Relaxed structures: F-43m InP(110) on I-42d AgGaSe2(101)

3 cells of InP(110) on 2 of AgGaSe2(101), with [001] along [010]; the film is strained by +1.6% and +0.0% in the plane and −0.6% along its normal. The learned potential PET-MAD placed the film on the substrate, for up to three pairs of terminations. DFT then relaxed up to 6 Å on each side of the interface, with the rest of the substrate held and the rest of the film rigid, and the same atoms of each slab alone.

The strained slab of F-43m InP(110) alone (33 In and 33 P atoms), relaxed in r2SCAN+rVV10:
66
Lattice="5.9815 0 0 0 12.4817 0 0 0 34.56" pbc="T T F"
P 3.691 2.259 6.73
P 3.691 6.419 6.73
P 3.691 10.58 6.73
In 2.45 0.178 7.394
In 2.45 4.339 7.394
In 2.45 8.499 7.394
In 5.023 2.257 8.922
In 5.023 6.418 8.922
In 5.023 10.578 8.922
P 0.528 0.177 9.028
P 0.528 4.337 9.027
P 0.528 8.498 9.027
In 2.048 0.174 11.105
P 3.547 2.254 11.053
In 2.048 4.335 11.105
P 3.547 6.415 11.053
In 2.048 8.495 11.105
P 3.547 10.575 11.053
P 0.527 0.17 13.143
In 5.019 2.25 13.143
P 0.527 4.331 13.143
In 5.019 6.41 13.143
P 0.527 8.491 13.143
In 5.019 10.571 13.143
In 2.028 0.169 15.211
P 3.518 2.25 15.211
In 2.028 4.33 15.211
P 3.518 6.411 15.211
In 2.028 8.491 15.211
P 3.518 10.571 15.211
P 0.527 0.17 17.279
In 5.019 2.25 17.279
P 0.527 4.331 17.279
In 5.019 6.41 17.279
P 0.527 8.491 17.279
In 5.019 10.571 17.279
In 2.028 0.169 19.347
P 3.518 2.25 19.347
In 2.028 4.33 19.347
P 3.518 6.411 19.347
In 2.028 8.491 19.347
P 3.518 10.571 19.347
P 0.527 0.17 21.415
In 5.019 2.25 21.415
P 0.527 4.331 21.415
In 5.019 6.41 21.415
P 0.527 8.491 21.415
In 5.019 10.571 21.415
In 2.049 0.174 23.445
In 2.049 4.335 23.445
In 2.049 8.495 23.445
P 3.547 2.254 23.505
P 3.547 6.414 23.505
P 3.547 10.575 23.505
P 0.531 0.174 25.529
P 0.531 4.334 25.529
P 0.531 8.495 25.529
In 5.034 2.254 25.623
In 5.034 6.415 25.623
In 5.034 10.575 25.623
In 2.446 0.176 27.16
In 2.446 4.337 27.16
In 2.446 8.497 27.16
P 3.683 2.255 27.816
P 3.683 6.415 27.816
P 3.683 10.576 27.816

The interface (20 Ag, 20 Ga, 33 In, 33 P and 40 Se atoms), relaxed in r2SCAN+rVV10:
146
Lattice="5.9815 0 0 0 12.4817 0 0 0 61.44" pbc="T T F"
Se 4.583 3.966 6.927
Se 1.592 10.207 6.927
Se 1.618 1.597 7.747
Se 4.609 7.838 7.747
Ga 5.629 5.726 8.017
Ga 2.638 11.967 8.017
Ga 2.992 3.384 8.602
Ga 0.001 9.625 8.602
Se 1.634 5.357 9.231
Se 4.625 11.598 9.231
Ag 0.161 1.218 9.903
Ag 3.152 7.459 9.903
Se 4.273 2.935 10.621
Se 1.282 9.176 10.621
Ag 0 4.845 11.242
Ag 2.991 11.086 11.242
Se 1.495 0.619 12.097
Se 4.486 6.859 12.097
Ga 2.991 2.449 12.592
Ga 0 8.69 12.592
Se 1.679 4.367 13.248
Se 4.67 10.608 13.248
Ga 0 0.045 13.904
Ga 2.991 6.286 13.904
Se 4.486 1.875 14.399
Se 1.495 8.116 14.399
Ag 0 3.882 15.217
Ag 2.991 10.123 15.217
Se 4.302 5.801 15.873
Se 1.311 12.041 15.873
Ag 2.991 1.478 16.529
Ag 0 7.719 16.529
Se 1.495 3.485 17.347
Se 4.486 9.726 17.347
Ga 2.991 5.315 17.841
Ga 0 11.556 17.841
Se 4.67 0.993 18.498
Se 1.679 7.234 18.498
Ga 0 2.912 19.154
Ga 2.991 9.152 19.154
Se 4.486 4.742 19.649
Se 1.495 10.983 19.649
Ag 2.991 0.508 20.466
Ag 0 6.749 20.466
Se 1.311 2.426 21.123
Se 4.302 8.667 21.123
Ag 2.991 4.345 21.779
Ag 0 10.586 21.779
Se 4.486 0.111 22.597
Se 1.495 6.352 22.597
Ga 0 1.941 23.091
Ga 2.991 8.182 23.091
Se 4.67 3.86 23.748
Se 1.679 10.1 23.748
Ga 0 5.778 24.404
Ga 2.991 12.019 24.404
Se 1.495 1.368 24.899
Se 4.486 7.609 24.899
Ag 2.991 3.374 25.716
Ag 0 9.615 25.716
Se 1.311 5.293 26.373
Se 4.302 11.534 26.373
Ag 0.023 0.954 27.039
Ag 3.104 7.115 27.087
Se 1.614 9.172 27.75
Se 4.42 2.909 27.882
Ga 5.909 4.793 28.28
Ga 3.064 10.995 28.368
Se 1.59 0.338 29.046
Se 4.731 6.731 29.132
Ga 2.77 2.368 29.611
Ga 0.287 8.586 29.656
Se 1.436 4.289 30.039
Se 4.748 10.524 30.076
Ag 5.929 0.181 31.204
Se 1.959 7.666 31.24
Ag 5.473 3.312 31.449
Ag 4.501 6.011 31.669
Se 3.357 1.953 31.897
Ag 3.928 9.017 32.115
P 5.832 5.003 33.529
P 0.068 0.818 33.567
In 1.517 2.925 33.635
In 1.196 7.149 33.717
P 5.691 9.185 33.743
In 1.174 11.165 34.126
In 4.44 0.869 35.581
P 2.955 2.946 35.727
In 4.457 5.001 35.668
P 2.89 7.046 35.662
P 2.997 11.23 35.818
In 4.376 9.099 35.869
P 5.88 0.853 37.743
In 1.428 2.908 37.785
P 5.912 4.99 37.779
In 1.446 7.04 37.779
P 5.962 9.14 37.847
In 1.398 11.277 37.832
In 4.422 0.834 39.86
P 2.933 2.914 39.859
In 4.422 4.994 39.86
P 2.933 7.075 39.859
In 4.422 9.155 39.86
P 2.933 11.236 39.859
P 5.924 0.834 41.927
In 1.432 2.914 41.928
P 5.924 4.995 41.927
In 1.432 7.074 41.928
P 5.924 9.155 41.927
In 1.432 11.235 41.928
In 4.422 0.834 43.996
P 2.933 2.914 43.995
In 4.422 4.994 43.996
P 2.933 7.075 43.995
In 4.422 9.155 43.996
P 2.933 11.236 43.995
P 5.924 0.834 46.063
In 1.432 2.914 46.063
P 5.924 4.995 46.063
In 1.432 7.074 46.063
P 5.924 9.155 46.063
In 1.432 11.235 46.063
In 4.422 0.834 48.131
P 2.933 2.914 48.131
In 4.422 4.994 48.131
P 2.933 7.075 48.131
In 4.422 9.155 48.131
P 2.933 11.236 48.131
P 5.894 0.838 50.222
In 1.411 2.918 50.162
P 5.894 4.998 50.222
In 1.411 7.079 50.162
P 5.894 9.159 50.222
In 1.411 11.24 50.162
P 2.929 2.918 52.246
P 2.929 7.079 52.246
P 2.929 11.239 52.246
In 4.407 0.838 52.339
In 4.407 4.999 52.339
In 4.407 9.159 52.339
In 1.014 2.92 53.876
In 1.014 7.081 53.876
In 1.014 11.242 53.876
P 5.759 0.839 54.532
P 5.759 4.999 54.532
P 5.759 9.16 54.532
